Relaxed structures: Fd-3m C(111) on R-3 NiTiO3(0001)

4 cells of C(111) on 1 of NiTiO3(0001), with [1-10] along [2-1-10]; the film is strained by −0.3% and −0.3% in the plane and +0.2% along its normal. The learned potential PET-MAD placed the film on the substrate, for up to three pairs of terminations. DFT then relaxed up to 6 Å on each side of the interface, with the rest of the substrate held and the rest of the film rigid, and the same atoms of each slab alone.

The interface (C56H4Ni8O24Ti8), relaxed in r2SCAN+rVV10:
100
Lattice="5.0184 0 0 2.5092 4.3461 0 0 0 48" pbc="T T F"
Ni 2.508 1.449 7.413
O 4.362 1.4 7.767
O 6.643 3.079 7.768
O 4.046 4.214 7.766
Ti 5.017 2.897 8.601
Ti 2.509 4.346 9.105
O 5.737 1.51 9.973
O 3.458 2.97 9.976
O 5.862 4.214 9.975
Ni 2.509 1.449 10.936
Ni 5.018 2.898 11.461
O 1.69 0.142 12.403
O 4.05 1.392 12.403
O 1.787 2.812 12.403
Ti 0 0 13.198
Ti 2.509 1.449 13.815
O 3.477 0.056 14.609
O 0.819 1.306 14.609
O 3.231 2.983 14.609
Ni 5.018 2.897 15.556
Ni 0 0 16.009
O 4.199 1.591 16.956
O 6.56 2.841 16.956
O 4.297 4.26 16.956
Ti 2.509 1.449 17.75
Ti 5.018 2.897 18.367
O 3.231 0.086 19.162
O 0.968 1.505 19.162
O 3.329 2.755 19.162
Ni 0 0 20.113
Ni 2.509 1.448 20.551
O 4.283 1.383 21.523
O 6.694 3.026 21.503
O 4.075 4.285 21.521
Ti 5.028 2.89 22.399
Ti 2.514 4.34 22.858
O 5.725 1.509 23.694
O 3.456 3.003 23.713
O 5.904 4.139 23.718
Ni 2.538 1.413 24.131
C 2.521 1.471 26.11
C 5.03 1.467 26.237
C 3.777 3.646 26.236
C 6.292 3.645 26.239
C 1.269 0.75 26.569
C 3.772 0.748 26.572
C 2.526 2.916 26.563
C 5.034 2.92 26.568
C 1.263 0.748 28.193
C 3.768 0.748 28.195
C 2.517 2.913 28.191
C 5.027 2.92 28.206
C 2.516 0.024 28.691
C 5.025 0.019 28.686
C 3.771 2.195 28.69
C 6.282 2.194 28.69
C 2.512 0.022 30.24
C 5.021 0.022 30.24
C 3.767 2.195 30.24
C 6.276 2.195 30.24
C 2.512 1.471 30.755
C 5.021 1.471 30.755
C 3.767 3.644 30.755
C 6.276 3.644 30.755
C 2.512 1.471 32.298
C 5.021 1.471 32.298
C 3.767 3.644 32.298
C 6.276 3.644 32.298
C 1.257 0.747 32.813
C 3.767 0.747 32.813
C 2.512 2.92 32.813
C 5.021 2.92 32.813
C 1.257 0.747 34.357
C 3.767 0.747 34.357
C 2.512 2.92 34.357
C 5.021 2.92 34.357
C 2.512 0.022 34.871
C 5.021 0.022 34.871
C 3.767 2.195 34.871
C 6.276 2.195 34.871
C 2.512 0.023 36.409
C 5.021 0.023 36.409
C 3.766 2.196 36.409
C 6.276 2.196 36.409
C 2.511 1.471 36.922
C 5.021 1.471 36.922
C 3.766 3.644 36.922
C 6.275 3.644 36.922
C 2.512 1.472 38.465
C 5.021 1.472 38.465
C 3.766 3.645 38.465
C 6.276 3.645 38.465
C 1.257 0.748 38.949
C 3.766 0.748 38.949
C 2.512 2.921 38.949
C 5.021 2.921 38.949
H 1.259 0.748 40.049
H 3.768 0.748 40.049
H 2.514 2.921 40.049
H 5.023 2.921 40.049

The strained slab of Fd-3m C(111) alone (C56H4), relaxed in r2SCAN+rVV10:
60
Lattice="5.0184 0 0 2.5092 4.3461 0 0 0 28" pbc="T T F"
C 2.467 1.515 7.172
C 4.977 1.516 7.175
C 3.721 3.689 7.172
C 6.231 3.689 7.172
C 1.213 0.791 7.441
C 3.722 0.791 7.441
C 2.467 2.964 7.44
C 4.976 2.966 7.44
C 1.209 0.791 9.132
C 3.718 0.79 9.129
C 2.464 2.963 9.132
C 4.974 2.962 9.131
C 2.462 0.065 9.613
C 4.973 0.066 9.612
C 3.719 2.239 9.613
C 6.229 2.24 9.613
C 2.464 0.066 11.17
C 4.973 0.066 11.17
C 3.719 2.239 11.17
C 6.228 2.239 11.17
C 2.464 1.515 11.685
C 4.973 1.515 11.685
C 3.719 3.688 11.685
C 6.228 3.688 11.685
C 2.464 1.515 13.228
C 4.973 1.515 13.228
C 3.719 3.688 13.228
C 6.228 3.688 13.228
C 1.209 0.791 13.743
C 3.719 0.791 13.743
C 2.464 2.964 13.743
C 4.973 2.964 13.743
C 1.209 0.791 15.287
C 3.719 0.791 15.287
C 2.464 2.964 15.287
C 4.973 2.964 15.287
C 2.464 0.066 15.801
C 4.973 0.066 15.801
C 3.719 2.239 15.801
C 6.228 2.239 15.801
C 2.464 0.067 17.34
C 4.973 0.067 17.34
C 3.718 2.24 17.34
C 6.228 2.24 17.34
C 2.463 1.515 17.852
C 4.973 1.515 17.852
C 3.718 3.688 17.852
C 6.227 3.688 17.852
C 2.464 1.516 19.395
C 4.973 1.516 19.395
C 3.718 3.689 19.395
C 6.228 3.689 19.395
C 1.209 0.791 19.879
C 3.718 0.791 19.879
C 2.464 2.965 19.879
C 4.973 2.965 19.879
H 1.211 0.791 20.98
H 3.72 0.791 20.98
H 2.466 2.965 20.98
H 4.975 2.965 20.98
